Relaxed surfaces of Sn5Te6 (R-3m)

Miller indices refer to the conventional cell with roughly a = 4.4 Å, c = 64.2 Å. A slab's termination, or an adsorbate's site, needn't be the most stable one. Unless it was free, the lattice is the bulk crystal's, which may come from another functional.

A (0001) slab (5 Sn and 6 Te atoms), relaxed in RPBE:
11
Lattice="4.34 0 0 -2.17 3.7586 0 0 0 32.9891" pbc="T T F"
Te 0 0 6.665
Sn 2.17 1.253 8.301
Te 0 2.506 10.724
Sn 0 0 12.475
Te 2.17 1.253 14.599
Sn 0 2.506 16.495
Te 0 0 18.39
Sn 2.17 1.253 20.514
Te 0 2.506 22.265
Sn 0 0 24.688
Te 2.17 1.253 26.324

A (0001) slab with C added as an adsorbate (1 C, 15 Sn and 18 Te atoms), relaxed in RPBE with the first 27 atoms held:
34
Lattice="0 7.5171 0 -6.51 3.7586 0 0 0 32.9891" pbc="T T F"
Te 0 0 5.415
Te -2.17 3.759 5.415
Te -4.34 7.517 5.415
Sn -2.17 1.253 7.051
Sn -4.34 5.011 7.051
Sn 0 5.011 7.051
Te -4.34 2.506 9.474
Te 0 2.506 9.474
Te -2.17 6.264 9.474
Sn 0 0 11.225
Sn -2.17 3.759 11.225
Sn -4.34 7.517 11.225
Te -2.17 1.253 13.349
Te -4.34 5.011 13.349
Te 0 5.011 13.349
Sn -4.34 2.506 15.245
Sn 0 2.506 15.245
Sn -2.17 6.264 15.245
Te 0 0 17.14
Te -2.17 3.759 17.14
Te -4.34 7.517 17.14
Sn -2.17 1.253 19.264
Sn -4.34 5.011 19.264
Sn 0 5.011 19.264
Te -4.34 2.506 21.015
Te 0 2.506 21.015
Te -2.17 6.264 21.015
Sn -2.17 3.659 23.099
Sn -6.423 3.809 23.099
Sn -4.426 7.567 23.099
Te -4.045 5.182 25.058
Te -0.295 5.182 25.058
Te -2.17 8.429 25.058
C -2.17 6.264 25.287

A (0001) slab with C added as an adsorbate (1 C, 15 Sn and 18 Te atoms), relaxed in RPBE with the first 27 atoms held:
34
Lattice="0 7.5171 0 -6.51 3.7586 0 0 0 32.9891" pbc="T T F"
Te 0 0 5.415
Te -2.17 3.759 5.415
Te -4.34 7.517 5.415
Sn -2.17 1.253 7.051
Sn -4.34 5.011 7.051
Sn 0 5.011 7.051
Te -4.34 2.506 9.474
Te 0 2.506 9.474
Te -2.17 6.264 9.474
Sn 0 0 11.225
Sn -2.17 3.759 11.225
Sn -4.34 7.517 11.225
Te -2.17 1.253 13.349
Te -4.34 5.011 13.349
Te 0 5.011 13.349
Sn -4.34 2.506 15.245
Sn 0 2.506 15.245
Sn -2.17 6.264 15.245
Te 0 0 17.14
Te -2.17 3.759 17.14
Te -4.34 7.517 17.14
Sn -2.17 1.253 19.264
Sn -4.34 5.011 19.264
Sn 0 5.011 19.264
Te -4.34 2.506 21.015
Te 0 2.506 21.015
Te -2.17 6.264 21.015
Sn -2.008 3.852 22.914
Sn -4.433 7.436 23.344
Sn -0.116 7.477 23.344
C -3.085 3.23 24.73
Te -0.11 4.948 24.897
Te -4.499 4.589 25.432
Te -2.615 8.844 25.432

A (0001) slab (15 Sn and 18 Te atoms), relaxed in RPBE with the first 27 atoms held:
33
Lattice="0 7.5171 0 -6.51 3.7586 0 0 0 32.9891" pbc="T T F"
Te 0 0 5.415
Te -2.17 3.759 5.415
Te -4.34 7.517 5.415
Sn -2.17 1.253 7.051
Sn -4.34 5.011 7.051
Sn 0 5.011 7.051
Te -4.34 2.506 9.474
Te 0 2.506 9.474
Te -2.17 6.264 9.474
Sn 0 0 11.225
Sn -2.17 3.759 11.225
Sn -4.34 7.517 11.225
Te -2.17 1.253 13.349
Te -4.34 5.011 13.349
Te 0 5.011 13.349
Sn -4.34 2.506 15.245
Sn 0 2.506 15.245
Sn -2.17 6.264 15.245
Te 0 0 17.14
Te -2.17 3.759 17.14
Te -4.34 7.517 17.14
Sn -2.17 1.253 19.264
Sn -4.34 5.011 19.264
Sn 0 5.011 19.264
Te -4.34 2.506 21.015
Te 0 2.506 21.015
Te -2.17 6.264 21.015
Sn -6.506 3.761 23.445
Sn -2.169 3.759 23.446
Sn -4.336 7.52 23.445
Te -2.168 1.257 25.081
Te -4.336 5.011 25.081
Te 0 5.012 25.078

A (0001) slab with H added as an adsorbate (1 H, 15 Sn and 18 Te atoms), relaxed in RPBE with the first 27 atoms held:
34
Lattice="0 7.5171 0 -6.51 3.7586 0 0 0 32.9891" pbc="T T F"
Te 0 0 5.415
Te -2.17 3.759 5.415
Te -4.34 7.517 5.415
Sn -2.17 1.253 7.051
Sn -4.34 5.011 7.051
Sn 0 5.011 7.051
Te -4.34 2.506 9.474
Te 0 2.506 9.474
Te -2.17 6.264 9.474
Sn 0 0 11.225
Sn -2.17 3.759 11.225
Sn -4.34 7.517 11.225
Te -2.17 1.253 13.349
Te -4.34 5.011 13.349
Te 0 5.011 13.349
Sn -4.34 2.506 15.245
Sn 0 2.506 15.245
Sn -2.17 6.264 15.245
Te 0 0 17.14
Te -2.17 3.759 17.14
Te -4.34 7.517 17.14
Sn -2.17 1.253 19.264
Sn -4.34 5.011 19.264
Sn 0 5.011 19.264
Te -4.34 2.506 21.015
Te 0 2.506 21.015
Te -2.17 6.264 21.015
H -4.34 7.517 22.71
Sn 0 0 23.454
Sn -2.17 3.759 23.454
Sn -4.34 7.517 24.446
Te -2.04 1.328 25.369
Te -4.34 4.861 25.369
Te -0.13 5.087 25.369

A (0001) slab with H added as an adsorbate (1 H, 15 Sn and 18 Te atoms), relaxed in RPBE with the first 27 atoms held:
34
Lattice="0 7.5171 0 -6.51 3.7586 0 0 0 32.9891" pbc="T T F"
Te 0 0 5.415
Te -2.17 3.759 5.415
Te -4.34 7.517 5.415
Sn -2.17 1.253 7.051
Sn -4.34 5.011 7.051
Sn 0 5.011 7.051
Te -4.34 2.506 9.474
Te 0 2.506 9.474
Te -2.17 6.264 9.474
Sn 0 0 11.225
Sn -2.17 3.759 11.225
Sn -4.34 7.517 11.225
Te -2.17 1.253 13.349
Te -4.34 5.011 13.349
Te 0 5.011 13.349
Sn -4.34 2.506 15.245
Sn 0 2.506 15.245
Sn -2.17 6.264 15.245
Te 0 0 17.14
Te -2.17 3.759 17.14
Te -4.34 7.517 17.14
Sn -2.17 1.253 19.264
Sn -4.34 5.011 19.264
Sn 0 5.011 19.264
Te -4.34 2.506 21.015
Te 0 2.506 21.015
Te -2.17 6.264 21.015
Sn -0.245 7.376 23.151
Sn -2.226 3.747 23.555
Sn -4.378 7.475 23.555
Te -0.031 5.068 25.087
Te -2.137 8.715 25.087
H -5.384 4.409 25.35
Te -3.941 5.241 25.647

A (0001) slab with H added as an adsorbate (1 H, 15 Sn and 18 Te atoms), relaxed in RPBE with the first 27 atoms held:
34
Lattice="0 7.5171 0 -6.51 3.7586 0 0 0 32.9891" pbc="T T F"
Te 0 0 5.415
Te -2.17 3.759 5.415
Te -4.34 7.517 5.415
Sn -2.17 1.253 7.051
Sn -4.34 5.011 7.051
Sn 0 5.011 7.051
Te -4.34 2.506 9.474
Te 0 2.506 9.474
Te -2.17 6.264 9.474
Sn 0 0 11.225
Sn -2.17 3.759 11.225
Sn -4.34 7.517 11.225
Te -2.17 1.253 13.349
Te -4.34 5.011 13.349
Te 0 5.011 13.349
Sn -4.34 2.506 15.245
Sn 0 2.506 15.245
Sn -2.17 6.264 15.245
Te 0 0 17.14
Te -2.17 3.759 17.14
Te -4.34 7.517 17.14
Sn -2.17 1.253 19.264
Sn -4.34 5.011 19.264
Sn 0 5.011 19.264
Te -4.34 2.506 21.015
Te 0 2.506 21.015
Te -2.17 6.264 21.015
Sn -1.962 3.645 23.428
Sn -0.196 7.404 23.438
Sn -4.334 7.754 23.428
Te -4.336 5.014 24.926
Te -2.167 1.258 25.201
Te -6.505 8.77 25.201
H -4.348 5.007 26.616

A (0001) slab with OH added as an adsorbate (1 H, 1 O, 15 Sn and 18 Te atoms), relaxed in RPBE with the first 27 atoms held:
35
Lattice="0 7.5171 0 -6.51 3.7586 0 0 0 32.9891" pbc="T T F"
Te 0 0 5.415
Te -2.17 3.759 5.415
Te -4.34 7.517 5.415
Sn -2.17 1.253 7.051
Sn -4.34 5.011 7.051
Sn 0 5.011 7.051
Te -4.34 2.506 9.474
Te 0 2.506 9.474
Te -2.17 6.264 9.474
Sn 0 0 11.225
Sn -2.17 3.759 11.225
Sn -4.34 7.517 11.225
Te -2.17 1.253 13.349
Te -4.34 5.011 13.349
Te 0 5.011 13.349
Sn -4.34 2.506 15.245
Sn 0 2.506 15.245
Sn -2.17 6.264 15.245
Te 0 0 17.14
Te -2.17 3.759 17.14
Te -4.34 7.517 17.14
Sn -2.17 1.253 19.264
Sn -4.34 5.011 19.264
Sn 0 5.011 19.264
Te -4.34 2.506 21.015
Te 0 2.506 21.015
Te -2.17 6.264 21.015
H -0.434 7.266 22.595
O -6.211 3.931 23.09
Sn -2.235 3.747 23.66
Sn -4.382 7.467 23.66
Sn -6.494 3.768 25.072
Te -0.038 4.757 25.64
Te -2.41 8.865 25.64
Te -4.129 5.133 25.735

A (0001) slab with O added as an adsorbate (1 O, 15 Sn and 18 Te atoms), relaxed in RPBE with the first 27 atoms held:
34
Lattice="0 7.5171 0 -6.51 3.7586 0 0 0 32.9891" pbc="T T F"
Te 0 0 5.415
Te -2.17 3.759 5.415
Te -4.34 7.517 5.415
Sn -2.17 1.253 7.051
Sn -4.34 5.011 7.051
Sn 0 5.011 7.051
Te -4.34 2.506 9.474
Te 0 2.506 9.474
Te -2.17 6.264 9.474
Sn 0 0 11.225
Sn -2.17 3.759 11.225
Sn -4.34 7.517 11.225
Te -2.17 1.253 13.349
Te -4.34 5.011 13.349
Te 0 5.011 13.349
Sn -4.34 2.506 15.245
Sn 0 2.506 15.245
Sn -2.17 6.264 15.245
Te 0 0 17.14
Te -2.17 3.759 17.14
Te -4.34 7.517 17.14
Sn -2.17 1.253 19.264
Sn -4.34 5.011 19.264
Sn 0 5.011 19.264
Te -4.34 2.506 21.015
Te 0 2.506 21.015
Te -2.17 6.264 21.015
O -1.607 3.229 25.523
Sn -1.123 1.215 25.752
Sn -5.037 8.19 26.37
Sn -2.476 3.984 27.187
Te -4.984 5.397 27.489
Te -2.816 8.888 28.291
Te -0.395 5.305 28.45

A (0001) slab with O added as an adsorbate (1 O, 15 Sn and 18 Te atoms), relaxed in RPBE with the first 27 atoms held:
34
Lattice="0 7.5171 0 -6.51 3.7586 0 0 0 32.9891" pbc="T T F"
Te 0 0 5.415
Te -2.17 3.759 5.415
Te -4.34 7.517 5.415
Sn -2.17 1.253 7.051
Sn -4.34 5.011 7.051
Sn 0 5.011 7.051
Te -4.34 2.506 9.474
Te 0 2.506 9.474
Te -2.17 6.264 9.474
Sn 0 0 11.225
Sn -2.17 3.759 11.225
Sn -4.34 7.517 11.225
Te -2.17 1.253 13.349
Te -4.34 5.011 13.349
Te 0 5.011 13.349
Sn -4.34 2.506 15.245
Sn 0 2.506 15.245
Sn -2.17 6.264 15.245
Te 0 0 17.14
Te -2.17 3.759 17.14
Te -4.34 7.517 17.14
Sn -2.17 1.253 19.264
Sn -4.34 5.011 19.264
Sn 0 5.011 19.264
Te -4.34 2.506 21.015
Te 0 2.506 21.015
Te -2.17 6.264 21.015
Sn -2.091 3.757 23.352
Sn -4.302 7.586 23.352
Sn -6.497 3.766 23.749
Te -2.326 1.35 25.089
Te -6.504 8.586 25.089
Te -3.707 5.377 25.328
O -5.398 4.4 25.436

A (0001) slab with O added as an adsorbate (1 O, 15 Sn and 18 Te atoms), relaxed in RPBE with the first 27 atoms held:
34
Lattice="0 7.5171 0 -6.51 3.7586 0 0 0 32.9891" pbc="T T F"
Te 0 0 5.415
Te -2.17 3.759 5.415
Te -4.34 7.517 5.415
Sn -2.17 1.253 7.051
Sn -4.34 5.011 7.051
Sn 0 5.011 7.051
Te -4.34 2.506 9.474
Te 0 2.506 9.474
Te -2.17 6.264 9.474
Sn 0 0 11.225
Sn -2.17 3.759 11.225
Sn -4.34 7.517 11.225
Te -2.17 1.253 13.349
Te -4.34 5.011 13.349
Te 0 5.011 13.349
Sn -4.34 2.506 15.245
Sn 0 2.506 15.245
Sn -2.17 6.264 15.245
Te 0 0 17.14
Te -2.17 3.759 17.14
Te -4.34 7.517 17.14
Sn -2.17 1.253 19.264
Sn -4.34 5.011 19.264
Sn 0 5.011 19.264
Te -4.34 2.506 21.015
Te 0 2.506 21.015
Te -2.17 6.264 21.015
O 0 2.506 23.001
Sn 0 0.131 24.055
Sn -2.056 3.693 24.055
Sn -4.454 7.451 24.055
Te -4.326 5.003 25.694
Te 0 5.028 25.694
Te -2.184 8.762 25.694

A (0001) slab with CO added as an adsorbate (1 C, 1 O, 15 Sn and 18 Te atoms), relaxed in RPBE with the first 27 atoms held:
35
Lattice="0 7.5171 0 -6.51 3.7586 0 0 0 32.9891" pbc="T T F"
Te 0 0 5.415
Te -2.17 3.759 5.415
Te -4.34 7.517 5.415
Sn -2.17 1.253 7.051
Sn -4.34 5.011 7.051
Sn 0 5.011 7.051
Te -4.34 2.506 9.474
Te 0 2.506 9.474
Te -2.17 6.264 9.474
Sn 0 0 11.225
Sn -2.17 3.759 11.225
Sn -4.34 7.517 11.225
Te -2.17 1.253 13.349
Te -4.34 5.011 13.349
Te 0 5.011 13.349
Sn -4.34 2.506 15.245
Sn 0 2.506 15.245
Sn -2.17 6.264 15.245
Te 0 0 17.14
Te -2.17 3.759 17.14
Te -4.34 7.517 17.14
Sn -2.17 1.253 19.264
Sn -4.34 5.011 19.264
Sn 0 5.011 19.264
Te -4.34 2.506 21.015
Te 0 2.506 21.015
Te -2.17 6.264 21.015
Sn -2.176 3.756 23.447
Sn -4.347 7.515 23.446
Sn -0.007 7.515 23.446
Te -4.346 5.01 25.08
Te -0.006 5.009 25.081
Te -2.177 8.768 25.082
C -4.403 4.995 29.769
O -4.253 6.013 30.257

A (0001) slab (5 Sn and 6 Te atoms), relaxed in r2SCAN+rVV10:
11
Lattice="4.34 0 0 -2.17 3.7586 0 0 0 32.7719" pbc="T T F"
Te 0 0 7.194
Sn 2.17 1.253 8.768
Te 0 2.506 10.906
Sn 0 0 12.616
Te 2.17 1.253 14.565
Sn 0 2.506 16.386
Te 0 0 18.207
Sn 2.17 1.253 20.155
Te 0 2.506 21.866
Sn 0 0 24.004
Te 2.17 1.253 25.578

A (0001) slab with Sn3Te4 beyond the crystal's formula (13 Sn and 16 Te atoms), relaxed in r2SCAN+rVV10:
29
Lattice="4.34 0 0 -2.17 3.7586 0 0 0 68.1816" pbc="T T F"
Te 0 0 7.337
Sn 2.17 1.253 8.916
Te 0 2.506 11.001
Sn 0 0 12.734
Te 2.17 1.253 14.601
Sn 0 2.506 16.495
Te 0 0 18.218
Sn 2.17 1.253 20.329
Te 0 2.506 21.914
Te 0 0 24.874
Sn 2.17 1.253 26.459
Te 0 2.506 28.597
Sn 0 0 30.315
Te 2.17 1.253 32.263
Sn 0 2.506 34.091
Te 0 0 35.919
Sn 2.17 1.253 37.866
Te 0 2.506 39.585
Sn 0 0 41.722
Te 2.17 1.253 43.307
Te 0 2.506 46.268
Sn 0 0 47.853
Te 2.17 1.253 49.964
Sn 0 2.506 51.687
Te 0 0 53.58
Sn 2.17 1.253 55.447
Te 0 2.506 57.181
Sn 0 0 59.266
Te 2.17 1.253 60.845

A (0001) slab with SnTe2 beyond the crystal's formula (11 Sn and 14 Te atoms), relaxed in r2SCAN+rVV10:
25
Lattice="4.34 0 0 -2.17 3.7586 0 0 0 60.8334" pbc="T T F"
Te 0 0 7.47
Sn 2.17 1.253 9.057
Te 0 2.506 11.081
Sn 0 0 12.862
Te 2.17 1.253 14.636
Sn 0 2.506 16.68
Te 0 0 18.271
Te 2.17 1.253 21.203
Sn 0 2.506 22.789
Te 0 0 24.922
Sn 2.17 1.253 26.643
Te 0 2.506 28.588
Sn 0 0 30.417
Te 2.17 1.253 32.245
Sn 0 2.506 34.19
Te 0 0 35.912
Sn 2.17 1.253 38.045
Te 0 2.506 39.63
Te 0 0 42.562
Sn 2.17 1.253 44.153
Te 0 2.506 46.198
Sn 0 0 47.971
Te 2.17 1.253 49.753
Sn 0 2.506 51.777
Te 0 0 53.363

A (0001) slab with Sn4Te6 beyond the crystal's formula (9 Sn and 12 Te atoms), relaxed in r2SCAN+rVV10:
21
Lattice="4.34 0 0 -2.17 3.7586 0 0 0 53.5303" pbc="T T F"
Te 0 0 7.629
Sn 2.17 1.253 9.233
Te 0 2.506 11.126
Sn 0 0 13.039
Te 2.17 1.253 14.648
Te 0 2.506 17.554
Sn 0 0 19.145
Te 2.17 1.253 21.269
Sn 0 2.506 22.992
Te 0 0 24.936
Sn 2.17 1.253 26.765
Te 0 2.506 28.595
Sn 0 0 30.538
Te 2.17 1.253 32.262
Sn 0 2.506 34.385
Te 0 0 35.976
Te 2.17 1.253 38.882
Sn 0 2.506 40.491
Te 0 0 42.405
Sn 2.17 1.253 44.297
Te 0 2.506 45.901

A (0001) slab with Sn3Te2 beyond the crystal's formula (28 Sn and 32 Te atoms), relaxed in r2SCAN+rVV10:
60
Lattice="4.34 0 0 0 7.5171 0 0 0 72.5067" pbc="T T F"
Sn 0 7.476 7.371
Te 2.17 1.311 8.848
Te 0 5.029 8.918
Sn 2.17 6.248 10.657
Sn 0 2.503 11.051
Te 0 0.006 12.666
Te 2.17 3.806 12.665
Sn 2.17 1.231 14.623
Sn 0 5.031 14.774
Te 0 2.508 16.407
Te 2.17 6.297 16.454
Sn 2.17 3.747 18.526
Sn 0 0.019 18.581
Te 2.17 1.273 20.247
Te 0 5.014 20.203
Sn 0 2.513 22.495
Sn 2.17 6.264 22.471
Te 2.17 3.77 24.07
Te 0 7.515 24.054
Te 2.17 1.25 27.004
Te 0 5.013 27.006
Sn 0 2.505 28.585
Sn 2.17 6.263 28.589
Te 0 0.002 30.748
Te 2.17 3.758 30.748
Sn 2.17 1.253 32.461
Sn 0 5.013 32.457
Te 0 2.507 34.426
Te 2.17 6.264 34.427
Sn 0 0.001 36.251
Sn 2.17 3.757 36.255
Te 2.17 1.252 38.08
Te 0 5.012 38.08
Sn 0 2.506 40.046
Sn 2.17 6.262 40.05
Te 0 0.001 41.758
Te 2.17 3.757 41.758
Sn 2.17 1.253 43.921
Sn 0 5.012 43.917
Te 0 2.508 45.503
Te 2.17 6.262 45.501
Te 0 7.506 48.436
Te 2.17 3.761 48.452
Sn 2.17 1.246 50.012
Sn 0 5.012 50.035
Te 0 2.485 52.26
Te 2.17 6.262 52.304
Sn 2.17 3.739 53.926
Sn 0 0.011 53.981
Te 2.17 1.251 56.1
Te 0 4.979 56.053
Sn 2.17 6.245 57.732
Sn 0 2.528 57.883
Te 2.17 3.753 59.841
Te 0 7.47 59.842
Sn 2.17 1.256 61.456
Sn 0 5.028 61.849
Te 2.17 6.247 63.589
Te 0 2.448 63.659
Sn 2.17 3.799 65.136

A (0001) slab with Sn3Te8 beyond the crystal's formula (18 Sn and 26 Te atoms), relaxed in r2SCAN+rVV10:
44
Lattice="4.34 0 0 0 7.5171 0 0 0 60.8334" pbc="T T F"
Te 2.622 1.166 9.36
Te 2.245 6.322 10.71
Te 4.321 2.785 10.905
Sn 0.105 0.042 12.599
Sn 2.258 3.765 12.891
Te 2.221 1.289 14.396
Te 4.314 5.168 14.446
Sn 0.097 2.512 16.605
Sn 2.228 6.309 16.663
Te 0.03 0.058 18.233
Te 2.244 3.794 18.179
Te 2.271 1.267 21.176
Te 0.107 5.016 21.169
Sn 0.102 2.518 22.76
Sn 2.275 6.271 22.753
Te 0.111 0.004 24.909
Te 2.279 3.764 24.913
Sn 2.279 1.257 26.622
Sn 0.109 5.018 26.625
Te 0.112 2.507 28.588
Te 2.281 6.266 28.59
Sn 0.11 0.001 30.418
Sn 2.28 3.758 30.415
Te 2.282 1.251 32.245
Te 0.111 5.009 32.243
Sn 0.109 2.502 34.212
Sn 2.279 6.258 34.208
Te 2.281 3.755 35.925
Te 0.109 7.511 35.921
Sn 2.272 1.241 38.073
Sn 0.105 5.004 38.08
Te 0.101 2.492 39.657
Te 2.277 6.259 39.665
Te 2.2 3.701 42.601
Te 0.074 7.482 42.655
Sn 2.267 1.246 44.228
Sn 0.058 4.967 44.17
Te 0.051 2.469 46.438
Te 2.144 6.108 46.387
Sn 0.088 7.511 47.943
Sn 2.275 3.717 48.235
Te 2.151 0.973 49.929
Te 0.075 4.954 50.123
Te 0.452 2.592 51.474

A (0001) slab with N added as an adsorbate (1 N, 15 Sn and 18 Te atoms), relaxed in RPBE with the first 27 atoms held:
34
Lattice="0 7.5171 0 -6.51 3.7586 0 0 0 32.9891" pbc="T T F"
Te 0 0 5.415
Te -2.17 3.759 5.415
Te -4.34 7.517 5.415
Sn -2.17 1.253 7.051
Sn -4.34 5.011 7.051
Sn 0 5.011 7.051
Te -4.34 2.506 9.474
Te 0 2.506 9.474
Te -2.17 6.264 9.474
Sn 0 0 11.225
Sn -2.17 3.759 11.225
Sn -4.34 7.517 11.225
Te -2.17 1.253 13.349
Te -4.34 5.011 13.349
Te 0 5.011 13.349
Sn -4.34 2.506 15.245
Sn 0 2.506 15.245
Sn -2.17 6.264 15.245
Te 0 0 17.14
Te -2.17 3.759 17.14
Te -4.34 7.517 17.14
Sn -2.17 1.253 19.264
Sn -4.34 5.011 19.264
Sn 0 5.011 19.264
Te -4.34 2.506 21.015
Te 0 2.506 21.015
Te -2.17 6.264 21.015
Sn -4.57 7.65 23.07
Sn -2.284 3.972 23.252
Sn -0.242 7.509 23.252
Te -0.089 5.063 24.891
Te -4.18 5.367 25.152
Te -2.398 8.453 25.152
N -3.388 6.967 26.129

A (0001) slab with N added as an adsorbate (1 N, 15 Sn and 18 Te atoms), relaxed in RPBE with the first 27 atoms held:
34
Lattice="0 7.5171 0 -6.51 3.7586 0 0 0 32.9891" pbc="T T F"
Te 0 0 5.415
Te -2.17 3.759 5.415
Te -4.34 7.517 5.415
Sn -2.17 1.253 7.051
Sn -4.34 5.011 7.051
Sn 0 5.011 7.051
Te -4.34 2.506 9.474
Te 0 2.506 9.474
Te -2.17 6.264 9.474
Sn 0 0 11.225
Sn -2.17 3.759 11.225
Sn -4.34 7.517 11.225
Te -2.17 1.253 13.349
Te -4.34 5.011 13.349
Te 0 5.011 13.349
Sn -4.34 2.506 15.245
Sn 0 2.506 15.245
Sn -2.17 6.264 15.245
Te 0 0 17.14
Te -2.17 3.759 17.14
Te -4.34 7.517 17.14
Sn -2.17 1.253 19.264
Sn -4.34 5.011 19.264
Sn 0 5.011 19.264
Te -4.34 2.506 21.015
Te 0 2.506 21.015
Te -2.17 6.264 21.015
Sn 0 0 22.644
Sn -2.17 3.759 23.675
Sn -4.34 7.517 23.675
N 0 0 24.847
Te -1.986 1.147 25.363
Te -4.524 4.905 25.363
Te 0 5.224 25.363

A (0001) slab with N added as an adsorbate (1 N, 15 Sn and 18 Te atoms), relaxed in RPBE with the first 27 atoms held:
34
Lattice="0 7.5171 0 -6.51 3.7586 0 0 0 32.9891" pbc="T T F"
Te 0 0 5.415
Te -2.17 3.759 5.415
Te -4.34 7.517 5.415
Sn -2.17 1.253 7.051
Sn -4.34 5.011 7.051
Sn 0 5.011 7.051
Te -4.34 2.506 9.474
Te 0 2.506 9.474
Te -2.17 6.264 9.474
Sn 0 0 11.225
Sn -2.17 3.759 11.225
Sn -4.34 7.517 11.225
Te -2.17 1.253 13.349
Te -4.34 5.011 13.349
Te 0 5.011 13.349
Sn -4.34 2.506 15.245
Sn 0 2.506 15.245
Sn -2.17 6.264 15.245
Te 0 0 17.14
Te -2.17 3.759 17.14
Te -4.34 7.517 17.14
Sn -2.17 1.253 19.264
Sn -4.34 5.011 19.264
Sn 0 5.011 19.264
Te -4.34 2.506 21.015
Te 0 2.506 21.015
Te -2.17 6.264 21.015
N 0 2.506 23.037
Sn 0 0.274 23.981
Sn -1.932 3.621 23.981
Sn -4.578 7.38 23.981
Te -4.291 4.983 25.634
Te 0 5.068 25.634
Te -2.219 8.742 25.634

A (0 1 -1 11) slab (20 Sn and 24 Te atoms), relaxed in r2SCAN+rVV10:
44
Lattice="4.34 0 0 2.17 25.4964 0 0 0 24.3119" pbc="T T F"
Te 2.17 18.083 6.89
Te 2.17 13.997 7.068
Te 2.17 9.789 7.319
Te 2.17 0.626 7.402
Te 2.17 5.292 7.377
Sn 4.34 16.327 7.49
Sn 4.34 2.708 7.593
Sn 4.34 11.966 7.607
Sn 4.34 7.393 7.652
Te 4.34 21.345 7.662
Sn 2.17 23.385 7.654
Te 4.34 16.356 10.345
Sn 2.17 0.509 10.357
Sn 2.17 5.148 10.372
Sn 2.17 9.744 10.393
Te 4.34 2.945 10.537
Te 4.34 11.94 10.489
Sn 2.17 14.333 10.501
Te 4.34 7.474 10.578
Sn 4.34 21.296 10.575
Te 2.17 23.875 10.593
Te 2.17 19.33 10.85
Te 2.17 14.496 13.462
Te 2.17 0.856 13.734
Te 2.17 9.951 13.719
Sn 4.34 12.53 13.737
Te 2.17 5.385 13.775
Sn 2.17 19.493 13.811
Te 4.34 21.886 13.823
Sn 4.34 3.182 13.94
Sn 2.17 24.082 13.919
Sn 4.34 7.821 13.955
Te 4.34 17.47 13.967
Te 4.34 12.481 16.65
Sn 2.17 0.936 16.66
Sn 2.17 5.622 16.719
Sn 2.17 10.441 16.658
Sn 4.34 21.86 16.705
Sn 4.34 17.499 16.822
Te 4.34 3.038 16.935
Te 4.34 7.704 16.91
Te 2.17 24.037 16.993
Te 2.17 19.829 17.244
Te 2.17 15.743 17.422

A (01-12) slab (15 Sn and 18 Te atoms), relaxed in r2SCAN+rVV10 with the first 11 atoms held:
33
Lattice="4.34 0 0 0 21.5968 0 0 0 25.1152" pbc="T T F"
Sn 2.17 17.103 10.873
Te 0 8.602 11.142
Te 2.17 1.087 11.525
Te 0 15.262 11.919
Sn 2.17 6.884 12.202
Sn 0 20.725 12.558
Sn 2.17 12.969 12.913
Te 0 4.591 13.196
Te 2.17 18.766 13.59
Te 0 11.25 13.974
Sn 2.17 2.75 14.242
Sn 0 17.862 7.315
Te 0 1.939 7.754
Te 2.17 10.038 7.796
Te 2.17 15.986 7.997
Sn 0 8.058 8.318
Sn 2.17 0.115 8.706
Sn 0 13.662 9.36
Te 2.17 5.317 9.629
Te 0 19.206 9.883
Te 2.17 11.724 10.214
Sn 0 3.37 10.276
Sn 0 16.483 14.839
Te 2.17 8.129 14.901
Te 0 0.646 15.232
Te 2.17 14.535 15.486
Sn 0 6.19 15.755
Sn 2.17 19.738 16.409
Sn 0 11.794 16.797
Te 2.17 3.866 17.119
Te 2.17 9.814 17.319
Te 0 17.914 17.361
Sn 0 1.991 17.8

A (1 2 -3 11) slab (40 Sn and 48 Te atoms), relaxed in r2SCAN+rVV10:
88
Lattice="11.4826 0 0 -4.1009 22.0743 0 0 0 24.1815" pbc="T T F"
Te 1.626 2.814 7.081
Te 7.438 17.288 7.208
Te 2.521 21.12 7.155
Sn 3.975 0.941 7.321
Te 0.795 13.333 7.257
Sn 4.952 19.124 7.435
Sn -0.847 4.857 7.453
Sn -1.589 15.177 7.473
Te 5.325 8.986 7.578
Sn 3.282 11.169 7.564
Te 8.547 7.061 7.728
Te 4.117 6.471 8.293
Te 3.265 16.981 8.504
Te -1.65 20.8 8.533
Sn 0.094 0.912 8.616
Sn 6.623 4.956 8.578
Te 8.128 13.111 8.551
Sn 0.916 19.073 8.615
Te 9.062 2.603 8.666
Sn 5.835 15.129 8.65
Te 1.523 9.264 8.8
Sn -0.744 11.159 8.801
Sn 7.356 0.129 9.797
Te 4.988 2.061 9.84
Sn -3.283 18.27 9.849
Sn 2.531 4.26 9.869
Sn 1.648 14.338 9.862
Te 0.088 5.848 9.964
Te 8.999 8.705 10.041
Sn 6.43 10.233 10.014
Te 4.168 12.644 10.001
Te -0.79 16.437 10.038
Te 5.794 20.308 10.002
Sn 4.083 18.084 11.231
Sn -0.811 22.026 11.224
Te 0.932 1.821 11.29
Sn 9.752 3.897 11.292
Te 7.316 5.555 11.323
Sn -2.512 14.111 11.281
Te 6.526 16.106 11.344
Te 1.646 19.976 11.326
Te -0.007 12.317 11.416
Sn 2.504 10.195 11.473
Te 4.866 8.434 11.633
Te 3.335 5.26 12.548
Sn 5.698 3.499 12.708
Te 8.209 1.377 12.765
Te -2.425 19.662 12.837
Te 0.885 8.139 12.859
Sn -1.55 9.797 12.889
Te 7.269 11.873 12.891
Te 2.455 15.792 12.856
Sn 6.613 21.657 12.9
Sn 4.912 13.742 12.957
Sn 0.018 17.684 12.951
Te -0.797 4.989 14.141
Te 4.891 19.331 14.143
Te 4.034 1.05 14.18
Sn 1.772 3.461 14.168
Te 8.114 7.846 14.217
Te -1.694 15.46 14.179
Sn 5.671 9.434 14.313
Te 3.214 11.632 14.341
Sn 7.384 17.498 14.333
Sn 2.453 21.43 14.32
Sn 0.846 13.565 14.384
Sn 8.946 2.535 15.38
Te 6.679 4.429 15.381
Te -0.86 11.091 15.515
Sn -1.734 20.639 15.531
Te 0.073 0.583 15.631
Sn 1.579 8.738 15.604
Sn 8.108 12.782 15.565
Te 5.751 14.968 15.649
Sn 3.184 16.695 15.567
Te 0.836 18.787 15.678
Te 4.085 7.223 15.889
Te -0.345 6.633 16.453
Sn 4.92 2.525 16.618
Te 2.876 4.708 16.603
Sn 9.048 8.837 16.729
Sn -0.852 16.645 16.747
Sn 5.69 20.591 16.708
Te 7.407 0.361 16.924
Sn 4.227 12.752 16.861
Te 1.579 14.648 17.026
Te -3.337 18.481 16.973
Te 6.575 10.88 17.1
